Relaxed crystal structures

Sc3TiPd4Sb4 (P-43m), relaxed in r2SCAN+rVV10:
{"group": "P-43m", "cell": {"a": 6.289}, "sites": [["Ti", "1a", 0, 0, 0], ["Sc", "3c", 0, 0.5, 0.5], ["Sb", "1b", 0.5, 0.5, 0.5], ["Sb", "3d", 0.5, 0, 0], ["Pd", "4e", 0.2469, 0.2469, 0.2469]]}

HfCoPdSn (F-43m), relaxed in r2SCAN+rVV10:
{"group": "F-43m", "cell": {"a": 6.408}, "sites": [["Hf", "4a", 0, 0, 0], ["Sn", "4b", 0.5, 0.5, 0.5], ["Pd", "4c", 0.25, 0.25, 0.25], ["Co", "4d", 0.75, 0.75, 0.75]]}

FePdAl2 (Fm-3m), relaxed in r2SCAN+rVV10:
{"group": "Fm-3m", "cell": {"a": 5.946}, "sites": [["Fe", "4a", 0, 0, 0], ["Pd", "4b", 0.5, 0.5, 0.5], ["Al", "8c", 0.25, 0.25, 0.25]]}

Fe2RhPdAl4 (R-3m), relaxed in r2SCAN+rVV10:
{"group": "R-3m", "cell": {"a": 4.162, "c": 20.368}, "sites": [["Pd", "3a", 0, 0, 0], ["Rh", "3b", 0, 0, 0.5], ["Fe", "6c", 0, 0, 0.2509], ["Al", "6c", 0, 0, 0.1269], ["Al", "6c", 0, 0, 0.3766]]}

FePdAl2 (Fm-3m), no spin, relaxed in r2SCAN+rVV10:
{"group": "Fm-3m", "cell": {"a": 5.871}, "sites": [["Fe", "4a", 0, 0, 0], ["Pd", "4b", 0.5, 0.5, 0.5], ["Al", "8c", 0.25, 0.25, 0.25]]}

Fe2NiPdAl4 (R-3m), relaxed in r2SCAN+rVV10:
{"group": "R-3m", "cell": {"a": 4.129, "c": 20.262}, "sites": [["Pd", "3a", 0, 0, 0], ["Ni", "3b", 0, 0, 0.5], ["Fe", "6c", 0, 0, 0.2495], ["Al", "6c", 0, 0, 0.1277], ["Al", "6c", 0, 0, 0.3783]]}

Fe3NiPd4Al8 (Pm-3m), relaxed in r2SCAN+rVV10:
{"group": "Pm-3m", "cell": {"a": 5.923}, "sites": [["Pd", "1a", 0, 0, 0], ["Pd", "3d", 0.5, 0, 0], ["Fe", "3c", 0, 0.5, 0.5], ["Ni", "1b", 0.5, 0.5, 0.5], ["Al", "8g", 0.2605, 0.2605, 0.2605]]}

FePdAl2 (Pm-3m), relaxed in r2SCAN:
{"group": "Pm-3m", "cell": {"a": 5.92}, "sites": [["Pd", "1a", 0, 0, 0], ["Pd", "3d", 0.5, 0, 0], ["Fe", "3c", 0, 0.5, 0.5], ["Fe", "1b", 0.5, 0.5, 0.5], ["Al", "8g", 0.2629, 0.2629, 0.2629]]}

Fe2NiPdAl4 (P4/mmm), relaxed in r2SCAN+rVV10:
{"group": "P4/mmm", "cell": {"a": 4.084, "c": 6.049}, "sites": [["Pd", "1a", 0, 0, 0], ["Fe", "1c", 0.5, 0.5, 0], ["Fe", "1b", 0, 0, 0.5], ["Ni", "1d", 0.5, 0.5, 0.5], ["Al", "4i", 0, 0.5, 0.2678]]}

Fe4CoNiPd2Al8 (I4/mmm), relaxed in r2SCAN:
{"group": "I4/mmm", "cell": {"a": 5.75, "c": 12.22}, "sites": [["Co", "2a", 0, 0, 0], ["Ni", "2b", 0, 0, 0.5], ["Fe", "4e", 0, 0, 0.2526], ["Fe", "4c", 0, 0.5, 0], ["Pd", "4d", 0, 0.5, 0.25], ["Al", "16m", 0.248, 0.248, 0.1155]]}

Fe4CoNiPd2Al8 (I4/mmm), relaxed in r2SCAN+rVV10:
{"group": "I4/mmm", "cell": {"a": 5.736, "c": 12.185}, "sites": [["Co", "2a", 0, 0, 0], ["Ni", "2b", 0, 0, 0.5], ["Fe", "4e", 0, 0, 0.2525], ["Fe", "4c", 0, 0.5, 0], ["Pd", "4d", 0, 0.5, 0.25], ["Al", "16m", 0.248, 0.248, 0.1156]]}

Fe4CoPd3Al8 (I4/mmm), relaxed in r2SCAN+rVV10:
{"group": "I4/mmm", "cell": {"a": 5.804, "c": 12.213}, "sites": [["Co", "2a", 0, 0, 0], ["Pd", "2b", 0, 0, 0.5], ["Fe", "4e", 0, 0, 0.2542], ["Fe", "4c", 0, 0.5, 0], ["Pd", "4d", 0, 0.5, 0.25], ["Al", "16m", 0.2424, 0.2424, 0.1179]]}

Fe4CoNiPd2Al8 (P4/mmm), relaxed in r2SCAN+rVV10:
{"group": "P4/mmm", "cell": {"a": 4.049, "c": 12.164}, "sites": [["Pd", "1a", 0, 0, 0], ["Pd", "1c", 0.5, 0.5, 0], ["Fe", "2g", 0, 0, 0.2578], ["Fe", "2h", 0.5, 0.5, 0.2578], ["Co", "1b", 0, 0, 0.5], ["Ni", "1d", 0.5, 0.5, 0.5], ["Al", "4i", 0, 0.5, 0.1387], ["Al", "4i", 0, 0.5, 0.3814]]}

Fe4CoNiPd2Al8 (P3m1), relaxed in r2SCAN+rVV10:
{"group": "P3m1", "cell": {"a": 4.096, "c": 15.085}, "sites": [["Al", "1a", 0, 0, 0], ["Ni", "1b", "1/3", "2/3", 0.0416], ["Al", "1c", "2/3", "1/3", 0.1022], ["Al", "1b", "1/3", "2/3", 0.2006], ["Pd", "1c", "2/3", "1/3", 0.2706], ["Al", "1a", 0, 0, 0.3269], ["Pd", "1b", "1/3", "2/3", 0.3801], ["Al", "1c", "2/3", "1/3", 0.4545], ["Al", "1b", "1/3", "2/3", 0.5481], ["Co", "1c", "2/3", "1/3", 0.6148], ["Al", "1a", 0, 0, 0.6526], ["Fe", "1b", "1/3", "2/3", 0.714], ["Fe", "1c", "2/3", "1/3", 0.7754], ["Fe", "1a", 0, 0, 0.8263], ["Al", "1b", "1/3", "2/3", 0.881], ["Fe", "1c", "2/3", "1/3", 0.9362]]}
